Relaxed structures from a DFT study of O at the asymmetric 52.2° grain boundary (3 -4 0)/(2 -11 10) (Σ75) in CsCl-type RuAl

They can include metastable forms and reference structures, such as a clean host or a free molecule. Learned potentials proposed many of the starting structures, and made any amorphous part.

A form of the boundary (Al155O4Ru155), relaxed in r2SCAN:
314
Lattice="8.9491 0 0.0043 -2.983 14.9152 0.0067 1.741 -1.3865 31.6237" pbc="T T T"
Ru 1.489 7.461 0.005
Al 2.978 5.362 0.237
Al 5.969 5.358 0.239
Al 0 5.363 0.251
Ru 1.492 3.279 0.592
Ru 4.465 3.281 0.594
Ru 7.458 3.279 0.594
Al -0.005 1.192 0.907
Al 2.976 1.195 0.917
Al 5.963 1.199 0.916
Ru -1.493 14.017 1.185
Ru 1.49 14.018 1.177
Ru 4.465 14.019 1.187
Al 0.002 11.927 1.472
Al 2.989 11.932 1.5
Al 5.957 11.933 1.484
Ru -1.491 9.846 1.844
Ru 1.499 9.849 1.848
Ru 4.484 9.851 1.848
Al 0.008 7.757 2.088
Al 3.008 7.76 2.085
Al 5.964 7.757 2.094
Ru 1.508 5.663 2.329
Ru 4.481 5.651 2.321
Ru 7.451 5.657 2.335
Al 0.002 3.576 2.685
Al 2.965 3.568 2.692
Al 5.961 3.569 2.687
Ru 1.468 1.486 3.011
Ru 4.461 1.492 3.016
Ru 7.443 1.489 3.017
Al -0.001 14.317 3.261
Al 2.956 14.315 3.27
Al 5.943 14.306 3.258
Ru -1.495 12.21 3.553
Ru 1.472 12.217 3.561
Ru 4.48 12.215 3.591
Al 0.016 10.157 3.978
Al 3.009 10.163 3.992
Al 5.969 10.152 3.99
Ru 1.537 8.087 4.161
Ru 4.492 8.07 4.207
Ru 7.475 8.082 4.168
Al 0.013 5.957 4.335
Al 5.952 5.949 4.378
Al 3.037 5.952 4.363
Ru 1.474 3.887 4.801
Ru 4.447 3.865 4.78
Ru 7.454 3.872 4.77
Al 2.941 1.832 5.124
Al 5.937 1.826 5.143
Al -0.047 1.816 5.15
Ru -1.521 14.648 5.315
Ru 4.433 14.625 5.361
Ru 1.446 14.654 5.378
Al 2.936 12.539 5.532
Al -0.07 12.512 5.583
Al 6.039 12.525 5.608
Ru 1.536 10.508 6.145
Al 0.093 8.402 6.194
Ru -1.508 10.427 6.152
Ru 4.559 10.449 6.248
Al 5.994 8.332 6.27
Al 3.039 8.383 6.305
Ru 7.517 6.242 6.388
Ru 1.55 6.254 6.363
Ru 4.518 6.198 6.506
Al 5.955 4.143 6.808
Al -0.024 4.173 6.894
Al 2.933 4.164 6.916
Al 8.891 -0.035 7.298
Al 2.863 0.151 7.324
Ru 1.355 2.133 7.333
Ru 4.373 2.199 7.329
Al 5.917 0.137 7.362
Ru 7.404 2.17 7.454
Ru 4.368 12.754 7.549
Ru 1.429 12.919 7.618
Ru -1.445 12.88 7.752
Al 0.02 10.747 8.201
Al 0.125 6.544 8.273
Ru 7.614 8.55 8.328
Al 6.14 6.428 8.367
Al 3.034 6.505 8.368
Al 3.068 10.658 8.383
Ru 4.642 8.523 8.503
Ru 1.556 8.571 8.453
Ru 6.085 10.638 8.655
O 0.268 4.956 9.114
Ru 1.03 0.356 9.505
Al 5.686 13.128 9.497
Ru 2.916 13.565 9.457
Ru 4.969 1.316 9.6
Al 2.575 2.405 9.609
Ru 4.066 4.483 9.62
Al 0.318 14.13 9.649
Al 7.452 0.792 9.69
Al 6.397 3.434 9.738
Ru -0.067 2.97 9.753
O 0.358 11.171 9.96
Al 1.619 5.076 10.33
Ru 7.603 5.742 10.334
Ru 2.77 7.306 10.599
Ru 6.627 8.616 10.6
Al 5.136 6.589 10.662
Al 0.231 7.907 10.654
Ru 1.859 9.988 10.839
Al 4.276 9.33 10.915
Al -0.816 10.562 11.149
Ru 5.832 11.333 11.16
Al 3.423 12.024 11.377
Ru 0.973 12.605 11.406
Al -1.543 13.456 11.542
Ru 4.915 14.121 11.584
Al 5.393 -0.141 11.722
Ru 2.945 0.623 11.669
Al 0.434 1.336 11.807
Ru 6.892 2.008 11.849
Al 4.432 2.695 11.849
Ru 1.97 3.368 12.007
Al 8.417 4.058 12.199
Ru 5.891 4.757 12.211
Al 3.39 5.471 12.411
Ru 0.862 6.189 12.471
Al 7.296 6.904 12.63
Ru 4.798 7.608 12.826
Al 2.302 8.314 12.873
Ru -0.171 8.959 12.923
Al 6.314 9.657 13.09
Ru 3.844 10.349 13.177
Al 1.366 11.009 13.317
Ru -1.117 11.743 13.35
Al 5.36 12.438 13.495
Ru 2.876 13.132 13.584
Al 0.405 13.836 13.612
Ru 0.901 -0.371 13.74
Al 7.357 0.331 13.818
Ru 4.881 1.033 13.892
Al 2.404 1.7 13.972
Ru 8.873 2.405 14.069
Al 6.384 3.096 14.164
Ru 3.895 3.777 14.228
Al 1.403 4.487 14.347
Ru 7.848 5.186 14.477
Al 5.363 5.852 14.577
Ru 2.857 6.584 14.714
Al 0.361 7.266 14.813
Ru 6.825 7.965 14.944
Al 4.327 8.688 15.108
Ru 1.835 9.348 15.163
Al -0.643 10.05 15.257
Ru 5.833 10.748 15.374
Al 3.35 11.43 15.466
Ru 0.858 12.14 15.546
Al -1.618 12.826 15.627
Ru 4.85 13.542 15.738
Al 5.353 -0.685 15.812
Ru 2.872 0.004 15.885
Al 9.34 0.72 15.997
Ru 6.864 1.406 16.078
Al 4.372 2.116 16.158
Ru 1.889 2.798 16.25
Al 8.365 3.495 16.367
Ru 5.887 4.198 16.46
Al 3.395 4.858 16.516
Ru 0.897 5.581 16.679
Al 7.361 6.28 16.811
Ru 4.865 6.962 16.91
Al 2.359 7.693 17.047
Ru -0.126 8.36 17.146
Al 6.319 9.059 17.276
Ru 3.827 9.768 17.396
Al 1.338 10.45 17.459
Ru -1.151 11.141 17.555
Al 5.318 11.846 17.652
Ru 2.841 12.513 17.732
Al 0.365 13.215 17.806
Ru 6.821 13.916 17.884
Al 7.317 -0.29 18.012
Ru 4.846 0.414 18.04
Al 2.362 1.108 18.128
Ru 8.839 1.803 18.273
Al 6.356 2.536 18.307
Ru 3.878 3.197 18.447
Al 1.408 3.889 18.533
Ru 7.893 4.587 18.7
Al 5.42 5.232 18.751
Ru 2.924 5.938 18.797
Al 0.426 6.641 18.994
Ru 6.86 7.357 19.153
Al 4.332 8.075 19.212
Ru 1.831 8.789 19.413
Al -0.695 9.488 19.425
Ru 5.752 10.178 19.617
Al 3.29 10.851 19.774
Ru 0.83 11.538 19.775
Al 7.289 12.21 19.817
Al 2.329 13.687 19.902
Ru 2.807 -0.575 20.04
Ru 4.777 12.923 19.954
Al 9.266 0.09 20.082
Ru 6.749 0.941 20.217
Al 4.299 1.522 20.247
Ru 1.89 2.213 20.463
Al 8.538 2.984 20.475
Al 3.446 4.216 20.708
Ru 5.863 3.558 20.785
Ru 1.095 4.93 21.023
Al 7.492 5.639 20.97
Ru 4.952 6.24 21.025
Al 2.586 6.957 20.962
Ru 0.119 7.804 21.29
Al 6.104 8.47 21.293
O 7.365 2.375 21.664
Al 1.325 10.112 21.885
Ru 7.789 10.576 21.871
Al 0.27 12.754 21.934
Al 7.404 -0.584 21.975
Ru 3.657 9.063 22.004
Al 5.148 11.141 22.015
Ru 2.753 12.23 22.023
Al 2.036 0.418 22.126
Ru 6.692 13.189 22.118
Ru 4.806 -0.019 22.167
O 7.454 8.59 22.509
Ru 1.637 2.908 22.969
Ru 3.08 5.023 23.121
Al 4.655 2.888 23.241
Ru 6.166 4.975 23.171
Ru 0.108 4.996 23.295
Al 4.689 7.041 23.256
Al 1.582 7.118 23.257
Al 7.702 2.799 23.423
Al 7.597 7.002 23.35
Ru 9.168 0.666 23.872
Ru 6.293 0.627 24.006
Ru 3.354 0.792 24.075
Ru 0.318 11.376 24.17
Ru 3.349 11.347 24.295
Ru 6.367 11.413 24.291
Al 1.806 13.409 24.261
Al 4.86 13.395 24.299
Al -1.168 13.581 24.325
Al 4.789 9.382 24.708
Al 7.746 9.373 24.73
Al 1.767 9.403 24.815
Ru 3.204 7.348 25.118
Ru 0.206 7.303 25.235
Al 4.683 5.163 25.319
Ru 6.172 7.292 25.261
Ru 3.164 3.097 25.376
Al 7.629 5.144 25.429
Al 1.728 5.214 25.353
Ru 6.186 3.038 25.479
Ru 9.23 3.119 25.471
Al 1.683 1.021 26.016
Al 7.792 1.034 26.041
Al 4.786 1.007 26.092
Ru 6.277 -1.108 26.245
Ru 3.29 -1.079 26.262
Ru 9.244 -1.103 26.309
Al 1.785 11.72 26.481
Al 4.781 11.714 26.5
Al 7.769 11.73 26.474
Ru 3.276 9.681 26.844
Ru 6.248 9.659 26.822
Ru 0.269 9.674 26.854
Al 1.77 7.597 27.245
Al 4.685 7.594 27.261
Al 7.709 7.589 27.289
Ru 3.23 5.476 27.417
Ru 0.247 5.464 27.456
Ru 6.186 5.459 27.462
Al 1.753 3.394 27.634
Al 4.713 3.383 27.632
Al 7.707 3.389 27.645
Ru 3.242 1.331 28.033
Ru 6.251 1.329 28.063
Ru 9.217 1.336 28.07
Al 1.78 -0.76 28.365
Al 4.767 -0.769 28.354
Al 7.723 -0.771 28.362
Ru 0.279 12.057 28.607
Ru 3.261 12.054 28.608
Ru 6.254 12.06 28.613
Al 1.762 9.977 28.937
Al 4.757 9.978 28.932
Al 7.72 9.97 28.939
Ru 0.271 7.889 29.289
Ru 3.241 7.895 29.302
Ru 6.214 7.883 29.295
Al 1.758 5.789 29.53
Al 4.714 5.786 29.539
Al 7.714 5.789 29.536
Ru 3.238 3.695 29.775
Ru 6.223 3.697 29.776
Ru 9.213 3.7 29.779
Al 1.765 1.613 30.139
Al 4.734 1.614 30.124
Al 7.721 1.618 30.151
Ru 3.257 -0.473 30.436
Ru 6.233 -0.472 30.446
Ru 9.215 -0.471 30.438
Al 1.759 12.347 30.708
Al 4.746 12.351 30.707
Al 7.727 12.354 30.717
Ru 0.264 10.267 31.03
Ru 3.257 10.265 31.03
Ru 6.23 10.267 31.032
Al 1.753 8.188 31.385
Al 4.745 8.184 31.387
Al 7.722 8.183 31.372
Ru 0.249 6.071 31.624
Ru 6.233 6.085 31.619

A form of the boundary (Al155O4Ru155), relaxed in r2SCAN:
314
Lattice="8.9491 0 0.0066 -2.983 14.9152 -0.0137 1.703 -1.7435 31.6804" pbc="T T T"
Ru 1.512 7.436 0.002
Ru -1.492 7.458 0
Ru 4.477 7.455 -0.005
Al 2.978 5.363 0.248
Al 0.001 5.364 0.254
Al 5.97 5.36 0.251
Ru 1.49 3.278 0.601
Ru 4.465 3.279 0.609
Ru 7.461 3.278 0.604
Al -0.006 1.194 0.918
Al 2.971 1.197 0.924
Al 5.969 1.201 0.923
Ru -1.495 14.02 1.181
Ru 1.49 14.023 1.171
Ru 4.469 14.021 1.184
Al 0.002 11.93 1.457
Al 2.988 11.934 1.489
Al 5.957 11.932 1.475
Ru -1.491 9.848 1.834
Ru 1.498 9.85 1.83
Ru 4.481 9.848 1.837
Al 0.006 7.757 2.09
Al 3.006 7.756 2.081
Al 5.966 7.754 2.089
Ru 4.48 5.648 2.327
Ru 1.501 5.658 2.334
Ru 7.461 5.653 2.338
Al 0.001 3.575 2.701
Al 2.955 3.569 2.707
Al 5.974 3.569 2.698
Ru 1.465 1.492 3.026
Ru 4.461 1.497 3.018
Ru 7.448 1.493 3.036
Al -0.005 14.323 3.263
Al 2.957 14.319 3.269
Al 5.949 14.311 3.269
Ru -1.491 12.212 3.54
Ru 1.465 12.219 3.549
Ru 4.482 12.222 3.573
Al 0.016 10.15 3.951
Al 3.005 10.159 3.963
Al 5.969 10.151 3.969
Ru 1.541 8.071 4.164
Ru 4.492 8.07 4.192
Ru 7.466 8.068 4.171
Al 0.018 5.974 4.351
Al 3.012 5.951 4.365
Al 5.971 5.952 4.37
Ru 1.453 3.893 4.841
Ru 4.457 3.875 4.763
Ru 7.472 3.888 4.809
Al 2.952 1.836 5.125
Al 5.934 1.828 5.149
Al -0.049 1.813 5.182
Ru 1.468 -0.267 5.333
Ru 4.429 -0.258 5.379
Ru 7.412 -0.29 5.372
Al 2.919 12.538 5.504
Al -0.074 12.519 5.587
Al 6.061 12.511 5.594
Ru -1.462 10.415 6.1
Ru 1.532 10.482 6.119
Ru 4.496 10.455 6.146
Al 0.098 8.379 6.168
Al 3.02 8.364 6.312
Al 5.997 8.38 6.29
Ru 1.517 6.226 6.433
Ru 7.555 6.259 6.443
Ru 4.513 6.247 6.453
Al 2.976 4.161 6.847
Al 5.948 4.162 6.768
Al -0.042 4.136 7.037
Al 8.891 -0.031 7.315
Ru 1.401 2.107 7.34
Al 2.878 0.105 7.359
Al 5.907 0.103 7.387
Ru 4.371 2.2 7.376
Ru 7.367 2.139 7.474
Ru 4.382 12.745 7.499
Ru 1.453 12.887 7.606
Ru -1.477 12.86 7.8
Al 0.065 10.773 8.169
Al 6.146 6.581 8.336
Al 3.008 10.638 8.318
Al 6.05 10.63 8.263
Al 3.032 6.388 8.392
Ru -1.207 8.513 8.357
Ru 1.494 8.491 8.445
Ru 0.13 6.266 8.549
Ru 4.553 8.524 8.537
O 5.9 5.095 9.354
Ru 1.017 0.228 9.543
Al 5.613 13.033 9.515
Ru 2.918 13.429 9.477
Ru 4.948 1.198 9.628
Ru -0.066 2.883 9.641
Al 7.44 0.684 9.724
Al 2.522 2.202 9.666
Al 0.311 13.973 9.658
Al 6.406 3.322 9.784
Ru 3.903 4.202 9.979
O 0.347 11.015 9.973
Al 1.457 4.842 10.298
Ru 7.848 5.563 10.49
Ru 2.756 7.085 10.616
Ru 6.714 8.315 10.56
Al 5.168 6.309 10.718
Al 0.298 7.749 10.729
Ru 1.875 9.807 10.821
Al 4.3 9.051 10.991
Ru 5.819 11.082 11.045
Al -0.8 10.36 11.166
Al 3.425 11.845 11.372
Ru 0.972 12.439 11.417
Al -1.574 13.239 11.54
Ru 4.899 13.961 11.61
Al 5.37 -0.309 11.742
Ru 2.903 0.41 11.707
Al 0.384 1.167 11.844
Ru 6.845 1.842 11.89
Al 4.384 2.481 11.919
Ru 1.927 3.159 12.045
Al 8.399 3.817 12.222
Ru 5.863 4.542 12.364
Al 3.322 5.258 12.414
Ru 0.811 5.977 12.514
Al 7.265 6.73 12.694
Ru 4.786 7.378 12.849
Al 2.292 8.106 12.885
Ru -0.177 8.773 12.951
Al 6.297 9.452 13.075
Ru 3.83 10.154 13.172
Al 1.354 10.821 13.311
Ru -1.135 11.544 13.351
Al 5.356 12.217 13.454
Ru 2.87 12.938 13.595
Al 0.382 13.642 13.635
Ru 0.874 -0.572 13.76
Al 7.329 0.143 13.852
Ru 4.848 0.832 13.936
Al 2.374 1.504 14.014
Ru 8.847 2.2 14.121
Al 6.364 2.872 14.252
Ru 3.868 3.587 14.28
Al 1.379 4.275 14.378
Ru 7.826 4.981 14.51
Al 5.345 5.668 14.664
Ru 2.837 6.367 14.718
Al 0.35 7.073 14.846
Ru 6.809 7.78 14.973
Al 4.313 8.484 15.113
Ru 1.829 9.156 15.157
Al -0.646 9.856 15.268
Ru 5.822 10.546 15.373
Al 3.341 11.231 15.474
Ru 0.844 11.957 15.54
Al -1.633 12.633 15.639
Ru 4.839 13.336 15.746
Al 2.355 14.031 15.825
Ru 2.854 -0.189 15.932
Al 9.325 0.514 16.039
Ru 6.848 1.191 16.138
Al 4.352 1.917 16.204
Ru 1.871 2.602 16.305
Al 8.339 3.291 16.41
Ru 5.863 3.992 16.52
Al 3.38 4.663 16.565
Ru 0.883 5.368 16.705
Al 7.343 6.075 16.831
Ru 4.855 6.78 16.96
Al 2.348 7.48 17.014
Ru -0.133 8.167 17.168
Al 6.314 8.873 17.299
Ru 3.825 9.561 17.398
Al 1.329 10.275 17.426
Ru -1.154 10.947 17.557
Al 5.319 11.643 17.664
Ru 2.844 12.316 17.742
Al 0.363 13.004 17.825
Ru 6.819 13.719 17.918
Al 7.311 -0.495 18.043
Ru 4.823 0.209 18.083
Al 2.337 0.931 18.223
Ru 8.828 1.603 18.327
Al 6.338 2.326 18.366
Ru 3.862 2.993 18.506
Al 1.396 3.695 18.603
Ru 7.87 4.375 18.726
Al 5.401 5.042 18.793
Ru 2.906 5.769 18.829
Al 0.428 6.417 18.984
Ru 6.882 7.17 19.164
Al 4.37 7.889 19.264
Ru 1.83 8.605 19.314
Al -0.707 9.33 19.456
Ru 5.766 9.988 19.633
Al 3.309 10.666 19.759
Ru 0.848 11.305 19.788
Al 7.309 11.98 19.834
Al 2.322 13.457 19.936
Ru 4.79 12.737 19.97
Ru 2.793 -0.814 20.068
Al 9.266 -0.091 20.137
Ru 6.72 0.709 20.261
Al 4.267 1.302 20.306
Al 8.493 2.787 20.511
Ru 1.874 2.066 20.633
Al 3.392 4.096 20.687
Ru 5.817 3.341 20.857
Al 7.395 5.399 20.949
Al 2.524 6.838 20.96
Ru 0.978 4.833 21.118
Ru 4.936 6.062 21.062
Ru -0.156 7.584 21.188
Al 6.235 8.305 21.38
O 7.346 2.132 21.705
Ru 3.789 8.945 21.699
Al 1.286 9.825 21.893
Al 7.381 -0.825 22.02
Ru 7.759 10.265 22.036
Al 5.17 10.946 22.012
Ru 2.744 11.949 22.05
Al 0.252 12.464 21.953
Ru 6.676 12.919 22.135
Ru 4.774 -0.282 22.201
Al 2.079 0.115 22.163
O 1.792 8.052 22.324
Ru 3.14 4.624 23.141
Ru 7.563 6.882 23.129
Ru 6.199 4.656 23.233
Ru 8.899 4.634 23.321
Al 1.547 6.567 23.341
Al 4.66 6.759 23.286
Al 1.642 2.517 23.415
Al 4.684 2.51 23.359
Al 7.628 2.374 23.509
Ru 9.169 0.287 23.878
Ru 6.24 0.26 24.072
Ru 3.311 0.402 24.179
Ru 0.325 11.009 24.204
Ru 3.322 10.947 24.302
Ru 6.291 11.041 24.338
Al 1.786 13.044 24.291
Al 4.815 13.042 24.319
Al -1.198 13.178 24.363
Al 7.735 9.012 24.641
Al 4.717 8.987 24.831
Al 1.745 8.985 24.91
Ru 0.137 6.888 25.235
Ru 3.179 6.9 25.224
Ru 6.176 6.922 25.245
Al 1.695 4.767 25.388
Al 4.673 4.784 25.366
Ru 3.196 2.692 25.532
Al 7.594 4.768 25.51
Ru 6.16 2.665 25.559
Ru 9.154 2.733 25.577
Al 1.631 0.636 26.084
Al 7.766 0.628 26.091
Al 4.773 0.609 26.174
Ru 0.28 13.438 26.306
Ru 3.264 13.406 26.299
Ru 6.225 13.415 26.345
Al 1.758 11.319 26.528
Al 7.741 11.334 26.496
Al 4.74 11.311 26.553
Ru 6.239 9.255 26.837
Ru 0.22 9.259 26.869
Ru 3.236 9.272 26.915
Al 1.721 7.195 27.307
Al 4.681 7.196 27.312
Al 7.674 7.174 27.327
Ru 0.227 5.079 27.507
Ru 3.2 5.077 27.486
Ru 6.152 5.076 27.514
Al 1.724 2.997 27.709
Al 4.688 2.988 27.715
Al 7.677 2.998 27.726
Ru 3.211 0.925 28.105
Ru 6.228 0.928 28.129
Ru 9.183 0.935 28.138
Al 1.744 -1.164 28.408
Al 4.736 -1.171 28.409
Al 7.698 -1.175 28.415
Ru 0.244 11.655 28.642
Ru 3.232 11.65 28.66
Ru 6.228 11.655 28.652
Al 1.718 9.578 28.98
Al 4.737 9.578 28.971
Al 7.692 9.572 28.977
Ru 0.231 7.494 29.34
Ru 6.191 7.489 29.344
Ru 3.213 7.499 29.351
Al 1.727 5.393 29.589
Al 4.687 5.391 29.596
Al 7.686 5.39 29.588
Ru 3.211 3.299 29.841
Ru 6.195 3.297 29.848
Ru 9.183 3.3 29.844
Al 1.736 1.215 30.202
Al 4.705 1.214 30.188
Al 7.691 1.218 30.221
Ru 3.223 -0.874 30.494
Ru 6.203 -0.875 30.507
Ru 9.188 -0.873 30.497
Al 1.723 11.946 30.754
Al 4.721 11.951 30.754
Al 7.698 11.954 30.76
Ru 0.231 9.869 31.074
Ru 3.228 9.868 31.069
Ru 6.202 9.869 31.076
Al 1.722 7.787 31.426
Al 4.715 7.785 31.43
Al 7.691 7.784 31.424
